Relaxed surfaces of GeNi9 (P4/mmm)

Miller indices refer to the conventional cell with roughly a = 3.5 Å, c = 17.5 Å. A slab's termination, or an adsorbate's site, needn't be the most stable one. Unless it was free, the lattice is the bulk crystal's, which may come from another functional.

A (001) slab (2 Ge and 18 Ni atoms, net moment 10.1 μB), relaxed in r2SCAN with the first 8 atoms held:
20
Lattice="3.5082 0 0 0 3.5082 0 0 0 29.657" pbc="T T F"
Ni 0 0 12.155
Ni 1.754 1.754 12.155
Ni 1.754 0 13.879
Ni 0 1.754 13.879
Ni 0 0 15.574
Ni 1.754 1.754 15.609
Ni 1.754 0 17.319
Ni 0 1.754 17.319
Ni 1.754 0 7.045
Ni 0 1.754 7.045
Ni 0 0 8.692
Ni 1.754 1.754 8.695
Ni 1.754 0 10.433
Ni 0 1.754 10.433
Ge 0 0 19.07
Ni 1.754 1.754 19.121
Ni 1.754 0 20.889
Ni 0 1.754 20.889
Ge 0 0 22.614
Ni 1.754 1.754 22.659

A (100) slab (6 Ge and 54 Ni atoms, net moment 30.6 μB), relaxed in r2SCAN with the first 20 atoms held:
60
Lattice="3.5082 0 0 0 17.4516 0 0 0 22.7505" pbc="T T F"
Ni 1.754 0 10.498
Ge 0 1.787 10.498
Ni 1.754 3.561 10.498
Ni 0 5.306 10.498
Ni 1.754 7.001 10.498
Ni 0 8.726 10.498
Ni 1.754 10.45 10.498
Ni 0 12.145 10.498
Ni 1.754 13.89 10.498
Ge 0 15.665 10.498
Ni 0 0 12.252
Ni 1.754 1.771 12.252
Ni 0 3.561 12.252
Ni 1.754 5.272 12.252
Ni 0 7.001 12.252
Ni 1.754 8.726 12.252
Ni 0 10.45 12.252
Ni 1.754 12.18 12.252
Ni 0 13.89 12.252
Ni 1.754 15.68 12.252
Ni 1.754 0 6.959
Ge 0 1.803 6.97
Ni 1.754 3.493 7.029
Ni 1.754 13.959 7.029
Ge 0 15.649 6.97
Ni 0 5.28 7.065
Ni 1.754 6.991 7.078
Ni 0 8.726 7.078
Ni 1.754 10.461 7.078
Ni 0 12.172 7.065
Ni 0 0 8.709
Ni 1.754 1.744 8.741
Ni 0 3.537 8.738
Ni 1.754 5.252 8.739
Ni 0 6.995 8.737
Ni 1.754 8.726 8.748
Ni 0 10.457 8.737
Ni 1.754 12.199 8.739
Ni 0 13.915 8.738
Ni 1.754 15.708 8.741
Ni 1.754 0 14.006
Ge 0 1.794 14.033
Ni 1.754 3.574 14.011
Ni 0 5.304 14.022
Ni 1.754 7.002 14.004
Ni 0 8.726 13.997
Ni 1.754 10.45 14.004
Ni 0 12.147 14.022
Ni 1.754 13.878 14.011
Ge 0 15.658 14.033
Ni 0 0 15.685
Ni 1.754 1.785 15.695
Ni 0 3.57 15.693
Ni 1.754 5.289 15.687
Ni 0 7.02 15.684
Ni 1.754 8.726 15.677
Ni 0 10.432 15.684
Ni 1.754 12.163 15.687
Ni 0 13.882 15.693
Ni 1.754 15.666 15.695

A (101) slab (6 Ge and 54 Ni atoms, net moment 30.7 μB), relaxed in r2SCAN with the first 24 atoms held:
60
Lattice="3.5082 0 0 0 17.8007 0 0 0 23.9696" pbc="T T F"
Ni 1.754 4.131 10.101
Ni 1.754 12.927 10.08
Ni 0 5.827 10.442
Ge 0 14.666 10.429
Ni 1.754 7.518 10.782
Ni 1.754 16.418 10.782
Ge 0 0.369 11.134
Ni 0 9.208 11.121
Ni 1.754 2.109 11.483
Ni 1.754 10.904 11.462
Ni 0 3.82 11.827
Ni 0 12.581 11.799
Ni 1.754 5.481 12.161
Ni 1.754 14.335 12.152
Ni 0 7.172 12.501
Ni 0 16.072 12.501
Ni 1.754 8.862 12.841
Ni 1.754 0.008 12.85
Ni 0 1.763 13.203
Ni 0 10.524 13.175
Ni 1.754 3.44 13.54
Ni 1.754 12.235 13.519
Ni 0 5.135 13.881
Ge 0 13.975 13.869
Ge 0 15.371 7.102
Ni 0 6.543 7.152
Ni 1.754 17.138 7.359
Ni 1.754 8.189 7.471
Ge 0 1.102 7.692
Ni 0 9.865 7.77
Ni 1.754 2.738 8.07
Ni 1.754 11.579 8.094
Ni 0 13.302 8.349
Ni 0 4.469 8.407
Ni 1.754 6.117 8.702
Ni 1.754 15.018 8.686
Ni 0 7.851 9.083
Ni 0 16.78 9.068
Ni 1.754 0.693 9.415
Ni 1.754 9.576 9.419
Ni 0 11.239 9.718
Ni 0 2.449 9.76
Ni 1.754 6.824 14.221
Ni 1.754 15.708 14.219
Ni 0 8.496 14.547
Ge 0 17.454 14.575
Ni 1.754 1.432 14.905
Ni 1.754 10.218 14.884
Ni 0 3.164 15.312
Ni 0 11.939 15.258
Ni 1.754 4.817 15.563
Ni 1.754 13.651 15.601
Ni 0 6.498 15.862
Ni 0 15.381 15.872
Ni 1.754 8.196 16.191
Ni 1.754 17.14 16.214
Ni 0 1.079 16.522
Ni 0 9.88 16.494
Ni 1.754 2.733 16.828
Ni 1.754 11.533 16.806

A (103) slab (8 Ge and 72 Ni atoms, net moment 43.1 μB), relaxed in r2SCAN with the first 31 atoms held:
80
Lattice="3.5082 0 0 0 20.3796 0 0 0 25.715" pbc="T T F"
Ni 0 5.09 10.606
Ni 1.754 8.949 10.885
Ni 1.754 19.179 10.909
Ni 0 2.732 11.233
Ni 0 12.801 11.159
Ni 1.754 6.566 11.496
Ni 1.754 16.756 11.496
Ni 0 0.332 11.833
Ni 0 10.4 11.76
Ni 1.754 4.184 12.108
Ni 1.754 14.333 12.084
Ni 0 8.043 12.387
Ge 0 18.286 12.419
Ni 1.754 1.797 12.717
Ni 1.754 11.895 12.661
Ni 0 5.66 12.998
Ni 0 15.85 12.998
Ni 1.754 9.524 13.28
Ni 1.754 19.806 13.335
Ni 0 3.278 13.61
Ge 0 13.414 13.578
Ni 1.754 7.137 13.889
Ni 1.754 17.367 13.913
Ni 0 0.921 14.237
Ni 0 10.989 14.163
Ni 1.754 4.755 14.5
Ni 1.754 14.944 14.5
Ni 0 8.588 14.764
Ni 0 18.9 14.838
Ni 1.754 2.372 15.112
Ni 1.754 12.521 15.088
Ni 0 9.247 7.146
Ni 0 19.4 7.11
Ni 1.754 13.104 7.403
Ni 1.754 2.987 7.454
Ge 0 17.038 7.61
Ni 0 6.865 7.692
Ni 1.754 0.59 7.919
Ni 1.754 10.725 7.934
Ni 0 14.637 8.155
Ni 0 4.468 8.251
Ni 1.754 8.33 8.468
Ni 1.754 18.536 8.479
Ni 0 12.208 8.721
Ni 0 2.101 8.795
Ni 1.754 16.134 9.018
Ni 1.754 5.951 9.066
Ni 0 9.857 9.419
Ge 0 20.118 9.408
Ni 1.754 3.606 9.734
Ni 1.754 13.729 9.676
Ni 0 7.466 10.022
Ni 0 17.655 10.002
Ni 1.754 1.242 10.348
Ni 1.754 11.352 10.291
Ge 0 15.233 10.569
Ni 0 6.216 15.369
Ge 0 16.477 15.409
Ni 1.754 10.082 15.639
Ni 1.754 20.364 15.701
Ni 0 3.845 15.978
Ni 0 14.047 15.99
Ni 1.754 7.701 16.24
Ni 1.754 17.99 16.311
Ni 0 1.507 16.65
Ge 0 11.629 16.681
Ni 1.754 5.358 16.92
Ni 1.754 15.579 16.947
Ni 0 9.171 17.177
Ni 0 19.517 17.272
Ni 1.754 2.991 17.468
Ni 1.754 13.172 17.533
Ni 0 6.817 17.736
Ni 0 17.083 17.809
Ni 1.754 0.591 18.026
Ni 1.754 10.664 17.976
Ni 0 4.465 18.266
Ge 0 14.717 18.327
Ni 1.754 8.287 18.521
Ni 1.754 18.592 18.581
